Relaxed structures from a DFT study of these cases:
- the etch step (*Si)2SiCl2 + Cl2(g) → (*Si)SiCl3 + *SiCl (Cl2 breaking the Si-Si back bond; once the site has reacted with 1 HCl) on Si(100)-(2×1), with one H on each dimer atom
- the etch step Cl2(g) → Cl (held as an anion, near the surface but with no covalent bond to it) + Cl (on a further Si and a further Si), with the surface's Si-Si parted (the first reaction of Cl2 near the Si-Si back bond of (*Si)2SiCl2; once the site has reacted with 1 HCl) on Si(100)-(2×1), with one H on each dimer atom

They can include metastable forms and reference structures, such as a clean host or a free molecule. Learned potentials proposed many of the starting structures, and made any amorphous part.

A slab (Cl2H24Si56), relaxed in r2SCAN+rVV10 with the first 32 atoms held:
82
Lattice="10.8715 0 0 0 10.8715 0 0 0 27.5" pbc="T T F"
H 0.806 0.806 6.005
H 6.239 0.804 6
H 1.912 1.912 6.005
H 7.35 1.914 6
H 3.524 3.524 6.005
H 8.957 3.522 6
H 4.63 4.63 6.005
H 10.068 4.632 6
H 0.804 6.239 6
H 6.242 6.242 6.005
H 7.348 7.348 6.005
H 1.914 7.35 6
H 3.522 8.957 6
H 8.959 8.959 6.005
H 4.632 10.068 6
H 10.066 10.066 6.005
Si 0 0 6.928
Si 5.436 0 6.928
Si 2.718 2.718 6.928
Si 8.154 2.718 6.928
Si 0 5.436 6.928
Si 5.436 5.436 6.928
Si 2.718 8.154 6.928
Si 8.154 8.154 6.928
Si 4.077 1.359 8.287
Si 9.513 1.359 8.287
Si 1.359 4.077 8.287
Si 6.795 4.077 8.287
Si 4.077 6.795 8.287
Si 9.513 6.795 8.287
Si 1.359 9.513 8.287
Si 6.795 9.513 8.287
Si 8.129 0.025 9.646
Si 0.003 2.735 9.644
Si 5.461 2.692 9.644
Si 8.161 5.421 9.638
Si 2.691 5.462 9.648
Si 0.02 8.133 9.642
Si 5.42 8.151 9.643
Si 2.732 10.863 9.637
Si 4.078 4.077 10.919
Si 9.51 9.514 10.919
Si 1.393 1.38 10.96
Si 9.527 4.091 11.03
Si 6.772 6.76 10.96
Si 4.064 9.5 11.03
Si 6.793 1.362 11.091
Si 1.353 6.802 11.087
Si 0.008 0.008 12.23
Si 8.144 8.145 12.23
Si 2.77 2.752 12.304
Si 5.402 5.384 12.306
Si 8.192 2.759 12.431
Si 5.396 10.833 12.431
Si 10.835 5.451 12.466
Si 2.703 8.19 12.465
Si 9.591 1.311 13.686
Si 4.026 1.378 13.749
Si 1.375 4.011 13.718
Si 4.142 6.781 13.719
Si 9.424 6.89 13.744
Si 6.842 9.434 13.688
Si 1.264 9.602 13.744
Si 6.773 4.127 13.751
H 6.842 1.31 14.752
Si 10.296 8.73 14.935
Si 8.612 10.413 14.877
Si 2.203 0.509 14.97
Si 0.491 2.209 14.957
Si 5.795 2.356 14.95
Si 2.734 5.42 15.004
Si 7.644 5.951 14.97
Si 5.944 7.662 14.96
Cl 1.531 6.609 16.193
H 0.097 2.595 16.343
H 5.557 8.057 16.345
H 8.252 10.776 16.28
H 2.564 0.13 16.367
H 5.687 2.464 16.423
Cl 3.806 4.358 16.419
H 8.022 5.593 16.369
H 10.542 8.487 16.381

A slab (Cl4H24Si56), relaxed in r2SCAN+rVV10 with the first 32 atoms held:
84
Lattice="10.8715 0 0 0 10.8715 0 0 0 27.5" pbc="T T F"
H 0.806 0.806 6.005
H 6.239 0.804 6
H 1.912 1.912 6.005
H 7.35 1.914 6
H 3.524 3.524 6.005
H 8.957 3.522 6
H 4.63 4.63 6.005
H 10.068 4.632 6
H 0.804 6.239 6
H 6.242 6.242 6.005
H 7.348 7.348 6.005
H 1.914 7.35 6
H 3.522 8.957 6
H 8.959 8.959 6.005
H 4.632 10.068 6
H 10.066 10.066 6.005
Si 0 0 6.928
Si 5.436 0 6.928
Si 2.718 2.718 6.928
Si 8.154 2.718 6.928
Si 0 5.436 6.928
Si 5.436 5.436 6.928
Si 2.718 8.154 6.928
Si 8.154 8.154 6.928
Si 4.077 1.359 8.287
Si 9.513 1.359 8.287
Si 1.359 4.077 8.287
Si 6.795 4.077 8.287
Si 4.077 6.795 8.287
Si 9.513 6.795 8.287
Si 1.359 9.513 8.287
Si 6.795 9.513 8.287
Si 8.128 0.025 9.646
Si 0.004 2.734 9.645
Si 5.459 2.693 9.645
Si 8.165 5.419 9.636
Si 2.69 5.462 9.649
Si 0.019 8.132 9.642
Si 5.419 8.152 9.643
Si 2.732 10.867 9.64
Si 4.072 4.074 10.919
Si 9.512 9.514 10.919
Si 1.395 1.387 10.969
Si 9.527 4.091 11.033
Si 6.778 6.762 10.955
Si 4.061 9.499 11.03
Si 6.793 1.362 11.088
Si 1.349 6.798 11.088
Si 0.009 0.006 12.23
Si 8.146 8.147 12.232
Si 2.764 2.764 12.322
Si 5.409 5.381 12.29
Si 8.196 2.754 12.431
Si 5.393 10.839 12.427
Si 10.834 5.447 12.474
Si 2.699 8.187 12.461
Si 9.595 1.309 13.688
Si 1.368 4.023 13.75
Si 6.768 4.118 13.743
Si 4.147 6.771 13.695
Si 9.425 6.891 13.749
Si 6.842 9.445 13.682
Si 1.261 9.595 13.743
Si 4.026 1.38 13.751
H 6.842 1.314 14.764
Si 7.616 5.965 14.935
Si 5.925 7.679 14.941
Si 10.293 8.729 14.943
Si 8.613 10.413 14.881
Si 2.206 0.499 14.966
Si 0.496 2.196 14.966
Si 5.792 2.358 14.958
Si 2.749 5.44 15.011
Cl 1.658 6.747 16.174
H 5.542 8.053 16.333
H 8.248 10.775 16.282
H 2.568 0.119 16.362
H 0.104 2.532 16.36
H 5.681 2.481 16.428
Cl 3.789 4.359 16.434
H 7.921 5.617 16.369
H 10.533 8.475 16.388
Cl 9.672 4.97 17.483
Cl 0.342 4.363 18.647

A slab (Cl4H24Si56), relaxed in r2SCAN+rVV10 with the first 32 atoms held:
84
Lattice="10.8715 0 0 0 10.8715 0 0 0 27.5" pbc="T T F"
H 0.806 0.806 6.005
H 6.239 0.804 6
H 1.912 1.912 6.005
H 7.35 1.914 6
H 3.524 3.524 6.005
H 8.957 3.522 6
H 4.63 4.63 6.005
H 10.068 4.632 6
H 0.804 6.239 6
H 6.242 6.242 6.005
H 7.348 7.348 6.005
H 1.914 7.35 6
H 3.522 8.957 6
H 8.959 8.959 6.005
H 4.632 10.068 6
H 10.066 10.066 6.005
Si 0 0 6.928
Si 5.436 0 6.928
Si 2.718 2.718 6.928
Si 8.154 2.718 6.928
Si 0 5.436 6.928
Si 5.436 5.436 6.928
Si 2.718 8.154 6.928
Si 8.154 8.154 6.928
Si 4.077 1.359 8.287
Si 9.513 1.359 8.287
Si 1.359 4.077 8.287
Si 6.795 4.077 8.287
Si 4.077 6.795 8.287
Si 9.513 6.795 8.287
Si 1.359 9.513 8.287
Si 6.795 9.513 8.287
Si 8.129 0.025 9.646
Si 0.002 2.734 9.644
Si 5.461 2.694 9.645
Si 8.158 5.422 9.64
Si 2.692 5.464 9.648
Si 0.022 8.134 9.642
Si 5.42 8.15 9.645
Si 2.734 10.86 9.637
Si 4.08 4.081 10.919
Si 9.513 9.513 10.919
Si 1.393 1.376 10.956
Si 9.526 4.093 11.03
Si 6.768 6.759 10.968
Si 4.063 9.498 11.033
Si 6.792 1.361 11.088
Si 1.356 6.804 11.087
Si 0.009 0.008 12.233
Si 8.149 8.144 12.229
Si 2.773 2.745 12.292
Si 5.39 5.39 12.32
Si 8.187 2.76 12.427
Si 5.399 10.83 12.43
Si 10.839 5.454 12.462
Si 2.707 8.19 12.474
Si 9.582 1.311 13.682
Si 4.036 1.385 13.743
Si 1.383 4.006 13.697
Si 4.133 6.785 13.748
Si 9.43 6.891 13.742
Si 6.846 9.432 13.685
Si 6.774 4.127 13.75
Si 1.263 9.597 13.75
H 6.839 1.313 14.766
Si 2.19 0.534 14.94
Si 0.478 2.226 14.943
Si 10.294 8.731 14.942
Si 8.612 10.413 14.88
Si 5.795 2.363 14.957
Si 2.717 5.405 15.01
Si 7.653 5.948 14.965
Si 5.96 7.659 14.961
Cl 1.414 6.508 16.168
H 0.105 2.607 16.336
H 8.25 10.778 16.28
H 2.53 0.234 16.377
H 5.67 2.474 16.427
Cl 3.796 4.37 16.438
H 8.026 5.591 16.364
H 5.626 8.052 16.356
H 10.547 8.491 16.387
Cl 3.184 9.357 17.507
Cl 3.793 7.824 18.679

A slab (Cl4H24Si56), relaxed in r2SCAN+rVV10 with the first 32 atoms held:
84
Lattice="10.8715 0 0 0 10.8715 0 0 0 27.5" pbc="T T F"
H 0.806 0.806 6.005
H 6.239 0.804 6
H 1.912 1.912 6.005
H 7.35 1.914 6
H 3.524 3.524 6.005
H 8.957 3.522 6
H 4.63 4.63 6.005
H 10.068 4.632 6
H 0.804 6.239 6
H 6.242 6.242 6.005
H 7.348 7.348 6.005
H 1.914 7.35 6
H 3.522 8.957 6
H 8.959 8.959 6.005
H 4.632 10.068 6
H 10.066 10.066 6.005
Si 0 0 6.928
Si 5.436 0 6.928
Si 2.718 2.718 6.928
Si 8.154 2.718 6.928
Si 0 5.436 6.928
Si 5.436 5.436 6.928
Si 2.718 8.154 6.928
Si 8.154 8.154 6.928
Si 4.077 1.359 8.287
Si 9.513 1.359 8.287
Si 1.359 4.077 8.287
Si 6.795 4.077 8.287
Si 4.077 6.795 8.287
Si 9.513 6.795 8.287
Si 1.359 9.513 8.287
Si 6.795 9.513 8.287
Si 2.716 0.041 9.614
Si 8.121 0.023 9.634
Si 2.696 5.442 9.649
Si 0.035 8.099 9.639
Si 5.437 8.144 9.628
Si 5.446 2.699 9.654
Si 10.866 2.75 9.65
Si 8.169 5.415 9.682
Si 9.493 9.474 10.867
Si 4.116 9.584 10.923
Si 1.378 1.41 10.973
Si 4.039 4.049 10.96
Si 6.729 6.742 11.004
Si 6.797 1.375 11.077
Si 9.575 4.097 11.105
Si 1.373 6.76 11.099
Si 10.83 10.869 12.144
Si 8.171 8.105 12.222
Si 2.742 8.296 12.259
Si 2.768 2.717 12.397
Si 8.162 2.764 12.441
Si 5.31 5.368 12.379
Si 5.437 10.83 12.423
Si 0.076 5.394 12.612
Si 9.525 1.233 13.621
Si 4.149 7.034 13.63
Si 1.253 9.574 13.569
Si 9.439 6.84 13.749
Si 6.902 9.429 13.668
Si 4.033 1.302 13.777
Si 6.724 4.108 13.784
Si 1.439 3.871 13.983
Si 2.172 0.361 14.914
Si 0.398 1.994 14.932
Cl 2.449 6.848 14.923
Si 5.978 7.703 14.938
Si 10.389 8.664 14.874
Si 8.675 10.337 14.888
Si 5.707 2.387 15.029
Si 7.63 5.944 14.974
H 6.777 1.35 15.095
Si 2.366 4.363 16.192
H 10.764 2.296 16.298
H 5.556 8.133 16.301
H 10.838 8.352 16.262
H 2.498 10.69 16.261
H 8.324 10.72 16.285
H 5.365 2.712 16.429
H 7.988 5.606 16.383
Cl 4.214 5.172 16.723
Cl 0.838 5.322 17.195
Cl 2.568 2.601 17.283

A slab (Cl4H24Si56), relaxed in r2SCAN+rVV10 with the first 32 atoms held:
84
Lattice="10.8715 0 0 0 10.8715 0 0 0 27.5" pbc="T T F"
H 0.806 0.806 6.005
H 6.239 0.804 6
H 1.912 1.912 6.005
H 7.35 1.914 6
H 3.524 3.524 6.005
H 8.957 3.522 6
H 4.63 4.63 6.005
H 10.068 4.632 6
H 0.804 6.239 6
H 6.242 6.242 6.005
H 7.348 7.348 6.005
H 1.914 7.35 6
H 3.522 8.957 6
H 8.959 8.959 6.005
H 4.632 10.068 6
H 10.066 10.066 6.005
Si 0 0 6.928
Si 5.436 0 6.928
Si 2.718 2.718 6.928
Si 8.154 2.718 6.928
Si 0 5.436 6.928
Si 5.436 5.436 6.928
Si 2.718 8.154 6.928
Si 8.154 8.154 6.928
Si 4.077 1.359 8.287
Si 9.513 1.359 8.287
Si 1.359 4.077 8.287
Si 6.795 4.077 8.287
Si 4.077 6.795 8.287
Si 9.513 6.795 8.287
Si 1.359 9.513 8.287
Si 6.795 9.513 8.287
Si 8.128 0.025 9.645
Si 0.004 2.734 9.645
Si 5.459 2.692 9.645
Si 8.166 5.419 9.636
Si 2.69 5.462 9.648
Si 0.02 8.132 9.642
Si 5.42 8.152 9.643
Si 2.732 10.867 9.641
Si 4.072 4.074 10.919
Si 9.511 9.513 10.917
Si 1.395 1.389 10.97
Si 9.527 4.09 11.034
Si 6.779 6.762 10.954
Si 4.062 9.499 11.031
Si 6.793 1.362 11.089
Si 1.349 6.797 11.088
Si 0.009 0.005 12.227
Si 8.146 8.147 12.232
Si 2.764 2.767 12.325
Si 5.414 5.376 12.287
Si 8.194 2.756 12.433
Si 5.395 10.838 12.429
Si 10.83 5.451 12.473
Si 2.701 8.184 12.461
Si 9.593 1.307 13.685
Si 6.774 4.126 13.748
Si 4.159 6.772 13.691
Si 6.841 9.441 13.684
Si 1.262 9.594 13.739
Si 4.029 1.382 13.752
Si 1.359 4.024 13.752
Si 9.416 6.887 13.75
H 6.843 1.317 14.776
Si 5.938 7.668 14.945
Si 10.292 8.727 14.937
Si 8.613 10.412 14.88
Si 2.209 0.496 14.963
Si 0.495 2.188 14.964
Si 5.794 2.364 14.958
Si 2.763 5.432 15
Si 7.629 5.956 14.969
Cl 1.719 6.801 16.173
H 5.534 8.055 16.328
H 8.253 10.775 16.282
H 2.567 0.115 16.36
H 0.098 2.513 16.36
H 5.675 2.494 16.427
Cl 3.756 4.344 16.447
H 7.966 5.603 16.374
H 10.537 8.47 16.381
Cl 10.628 5.128 17.578
Cl 9.268 3.918 18.433

A slab (Cl4H24Si56), relaxed in r2SCAN+rVV10 with the first 32 atoms held:
84
Lattice="10.8715 0 0 0 10.8715 0 0 0 27.5" pbc="T T F"
H 0.806 0.806 6.005
H 6.239 0.804 6
H 1.912 1.912 6.005
H 7.35 1.914 6
H 3.524 3.524 6.005
H 8.957 3.522 6
H 4.63 4.63 6.005
H 10.068 4.632 6
H 0.804 6.239 6
H 6.242 6.242 6.005
H 7.348 7.348 6.005
H 1.914 7.35 6
H 3.522 8.957 6
H 8.959 8.959 6.005
H 4.632 10.068 6
H 10.066 10.066 6.005
Si 0 0 6.928
Si 5.436 0 6.928
Si 2.718 2.718 6.928
Si 8.154 2.718 6.928
Si 0 5.436 6.928
Si 5.436 5.436 6.928
Si 2.718 8.154 6.928
Si 8.154 8.154 6.928
Si 4.077 1.359 8.287
Si 9.513 1.359 8.287
Si 1.359 4.077 8.287
Si 6.795 4.077 8.287
Si 4.077 6.795 8.287
Si 9.513 6.795 8.287
Si 1.359 9.513 8.287
Si 6.795 9.513 8.287
Si 8.127 0.028 9.645
Si 0.004 2.733 9.643
Si 5.46 2.694 9.646
Si 8.157 5.422 9.635
Si 2.693 5.463 9.649
Si 0.023 8.134 9.642
Si 5.418 8.152 9.645
Si 2.734 10.86 9.643
Si 4.079 4.08 10.922
Si 9.515 9.518 10.914
Si 1.396 1.383 10.964
Si 9.518 4.088 11.022
Si 6.771 6.762 10.96
Si 4.061 9.491 11.041
Si 6.79 1.362 11.091
Si 1.356 6.803 11.088
Si 0.012 0.006 12.231
Si 8.147 8.151 12.22
Si 2.771 2.757 12.309
Si 5.407 5.384 12.31
Si 8.191 2.757 12.432
Si 10.821 5.456 12.445
Si 5.393 10.836 12.433
Si 2.708 8.175 12.487
Si 9.588 1.306 13.684
Si 1.345 4.017 13.697
Si 9.423 6.895 13.731
Si 6.843 9.433 13.677
Si 1.267 9.602 13.75
Si 4.031 1.386 13.757
Si 6.782 4.134 13.753
Si 4.154 6.757 13.751
H 6.852 1.325 14.78
Si 10.295 8.727 14.934
Si 8.611 10.407 14.876
Si 2.201 0.517 14.971
Si 0.484 2.213 14.951
Si 5.801 2.369 14.957
Si 2.698 5.401 15.004
Si 7.662 5.955 14.974
Si 5.959 7.67 14.968
Cl 1.586 6.646 16.216
H 0.093 2.607 16.336
H 5.584 8.115 16.339
H 8.249 10.766 16.279
H 2.555 0.146 16.372
H 5.685 2.51 16.426
Cl 3.58 4.146 16.414
H 8.081 5.59 16.356
H 10.531 8.47 16.379
Cl 5.439 5.695 18.144
Cl 6.796 6.809 19.118

A slab (Cl4H24Si56), relaxed in r2SCAN+rVV10 with the first 32 atoms held:
84
Lattice="10.8715 0 0 0 10.8715 0 0 0 27.5" pbc="T T F"
H 0.806 0.806 6.005
H 6.239 0.804 6
H 1.912 1.912 6.005
H 7.35 1.914 6
H 3.524 3.524 6.005
H 8.957 3.522 6
H 4.63 4.63 6.005
H 10.068 4.632 6
H 0.804 6.239 6
H 6.242 6.242 6.005
H 7.348 7.348 6.005
H 1.914 7.35 6
H 3.522 8.957 6
H 8.959 8.959 6.005
H 4.632 10.068 6
H 10.066 10.066 6.005
Si 0 0 6.928
Si 5.436 0 6.928
Si 2.718 2.718 6.928
Si 8.154 2.718 6.928
Si 0 5.436 6.928
Si 5.436 5.436 6.928
Si 2.718 8.154 6.928
Si 8.154 8.154 6.928
Si 4.077 1.359 8.287
Si 9.513 1.359 8.287
Si 1.359 4.077 8.287
Si 6.795 4.077 8.287
Si 4.077 6.795 8.287
Si 9.513 6.795 8.287
Si 1.359 9.513 8.287
Si 6.795 9.513 8.287
Si 8.128 0.026 9.645
Si 0.002 2.735 9.643
Si 5.461 2.696 9.645
Si 8.158 5.422 9.641
Si 2.692 5.464 9.648
Si 0.021 8.134 9.642
Si 5.419 8.151 9.645
Si 2.734 10.86 9.635
Si 4.078 4.081 10.919
Si 9.512 9.515 10.918
Si 1.392 1.375 10.954
Si 9.526 4.093 11.031
Si 6.764 6.758 10.969
Si 4.062 9.499 11.033
Si 6.79 1.361 11.088
Si 1.357 6.805 11.088
Si 0.007 0.008 12.232
Si 8.15 8.142 12.226
Si 2.776 2.74 12.288
Si 5.385 5.391 12.325
Si 8.188 2.759 12.427
Si 5.393 10.836 12.432
Si 10.844 5.45 12.462
Si 2.701 8.199 12.474
Si 9.586 1.315 13.683
Si 1.387 3.996 13.694
Si 6.769 4.122 13.749
Si 9.437 6.893 13.739
Si 6.851 9.444 13.677
Si 4.024 1.381 13.751
Si 4.117 6.788 13.752
Si 1.265 9.61 13.752
H 6.834 1.314 14.777
Si 0.486 2.219 14.945
Si 5.976 7.65 14.925
Si 10.299 8.733 14.941
Si 8.617 10.415 14.879
Si 2.196 0.523 14.976
Si 5.787 2.362 14.958
Si 2.704 5.4 15.018
Si 7.668 5.935 14.959
Cl 1.352 6.452 16.169
H 0.088 2.632 16.322
H 8.246 10.774 16.279
H 2.548 0.173 16.379
H 5.658 2.486 16.427
H 8.031 5.592 16.364
H 5.69 8.047 16.351
H 10.548 8.493 16.385
Cl 3.81 4.407 16.454
Cl 3.915 8.51 17.464
Cl 2.326 8.93 18.652

A slab (Cl4H24Si56), relaxed in r2SCAN+rVV10 with the first 32 atoms held:
84
Lattice="10.8715 0 0 0 10.8715 0 0 0 27.5" pbc="T T F"
H 0.806 0.806 6.005
H 6.239 0.804 6
H 1.912 1.912 6.005
H 7.35 1.914 6
H 3.524 3.524 6.005
H 8.957 3.522 6
H 4.63 4.63 6.005
H 10.068 4.632 6
H 0.804 6.239 6
H 6.242 6.242 6.005
H 7.348 7.348 6.005
H 1.914 7.35 6
H 3.522 8.957 6
H 8.959 8.959 6.005
H 4.632 10.068 6
H 10.066 10.066 6.005
Si 0 0 6.928
Si 5.436 0 6.928
Si 2.718 2.718 6.928
Si 8.154 2.718 6.928
Si 0 5.436 6.928
Si 5.436 5.436 6.928
Si 2.718 8.154 6.928
Si 8.154 8.154 6.928
Si 4.077 1.359 8.287
Si 9.513 1.359 8.287
Si 1.359 4.077 8.287
Si 6.795 4.077 8.287
Si 4.077 6.795 8.287
Si 9.513 6.795 8.287
Si 1.359 9.513 8.287
Si 6.795 9.513 8.287
Si 8.128 0.028 9.646
Si 0.001 2.735 9.644
Si 5.461 2.694 9.646
Si 8.162 5.42 9.64
Si 2.692 5.462 9.649
Si 0.019 8.134 9.642
Si 5.421 8.148 9.643
Si 2.733 10.863 9.637
Si 4.08 4.079 10.922
Si 9.51 9.515 10.917
Si 1.391 1.381 10.96
Si 9.526 4.09 11.035
Si 6.771 6.757 10.964
Si 4.063 9.497 11.027
Si 6.795 1.366 11.091
Si 1.351 6.8 11.086
Si 0.006 0.008 12.23
Si 8.146 8.146 12.227
Si 2.77 2.751 12.301
Si 5.404 5.38 12.317
Si 8.19 2.765 12.442
Si 5.398 10.833 12.422
Si 10.834 5.452 12.469
Si 2.702 8.188 12.46
Si 9.586 1.309 13.69
Si 4.033 1.378 13.738
Si 1.383 4.019 13.718
Si 4.139 6.784 13.718
Si 9.419 6.892 13.743
Si 6.844 9.44 13.679
Si 1.261 9.595 13.739
Si 6.775 4.128 13.775
H 6.844 1.301 14.746
Si 0.512 2.194 14.929
Si 10.295 8.727 14.936
Si 8.612 10.409 14.883
Si 2.219 0.492 14.959
Si 5.795 2.344 14.953
Si 2.742 5.422 15.012
Si 7.638 5.97 14.977
Si 5.939 7.675 14.951
Cl 1.531 6.596 16.205
H 0.164 2.57 16.343
H 5.552 8.075 16.335
H 8.245 10.766 16.283
H 2.569 0.128 16.362
H 5.652 2.421 16.422
Cl 3.831 4.368 16.419
H 8.015 5.663 16.383
H 10.545 8.48 16.38
Cl 9.022 3.026 17.3
Cl 7.47 3.578 18.466

A slab (Cl4H24Si56), relaxed in r2SCAN+rVV10 with the first 32 atoms held:
84
Lattice="10.8715 0 0 0 10.8715 0 0 0 27.5" pbc="T T F"
H 0.806 0.806 6.005
H 6.239 0.804 6
H 1.912 1.912 6.005
H 7.35 1.914 6
H 3.524 3.524 6.005
H 8.957 3.522 6
H 4.63 4.63 6.005
H 10.068 4.632 6
H 0.804 6.239 6
H 6.242 6.242 6.005
H 7.348 7.348 6.005
H 1.914 7.35 6
H 3.522 8.957 6
H 8.959 8.959 6.005
H 4.632 10.068 6
H 10.066 10.066 6.005
Si 0 0 6.928
Si 5.436 0 6.928
Si 2.718 2.718 6.928
Si 8.154 2.718 6.928
Si 0 5.436 6.928
Si 5.436 5.436 6.928
Si 2.718 8.154 6.928
Si 8.154 8.154 6.928
Si 4.077 1.359 8.287
Si 9.513 1.359 8.287
Si 1.359 4.077 8.287
Si 6.795 4.077 8.287
Si 4.077 6.795 8.287
Si 9.513 6.795 8.287
Si 1.359 9.513 8.287
Si 6.795 9.513 8.287
Si 8.126 0.027 9.639
Si 5.435 2.704 9.648
Si 8.192 5.408 9.612
Si 2.685 5.458 9.65
Si 0.026 8.115 9.638
Si 5.412 8.166 9.636
Si 2.728 0.005 9.675
Si 0.013 2.727 9.652
Si 4.053 4.086 10.946
Si 6.838 6.799 10.879
Si 9.529 9.515 10.889
Si 1.411 1.433 11.026
Si 9.522 4.071 11.029
Si 6.775 1.367 11.065
Si 1.32 6.752 11.101
Si 4.051 9.475 11.07
Si 5.516 5.397 12.168
Si 8.153 8.181 12.21
Si 0.029 10.847 12.21
Si 5.378 0.006 12.427
Si 8.184 2.731 12.416
Si 2.733 2.859 12.446
Si 10.777 5.428 12.507
Si 2.665 8.112 12.491
Si 9.551 1.235 13.631
Si 4.325 6.8 13.578
Si 6.858 9.507 13.647
Si 6.779 4.125 13.704
Si 9.379 6.898 13.742
Si 1.259 9.558 13.746
Si 4.022 1.413 13.777
Si 1.196 4.016 13.916
Si 0.406 2.045 14.943
Si 7.573 5.99 14.932
Si 5.97 7.761 14.879
Si 10.287 8.702 14.944
Si 8.613 10.393 14.883
Si 2.208 0.458 14.956
Si 5.663 2.532 15.033
Cl 3.992 5.198 14.955
H 6.683 1.488 15.342
Si 1.428 5.041 16.066
H 5.459 8.098 16.238
H 10.833 2.267 16.342
H 5.19 3.067 16.333
H 8.248 10.783 16.274
H 2.547 0.084 16.359
H 7.799 5.661 16.362
H 10.539 8.406 16.376
Cl 2.005 6.983 16.498
Cl 10.354 5.053 16.77
Cl 2.42 3.79 17.371
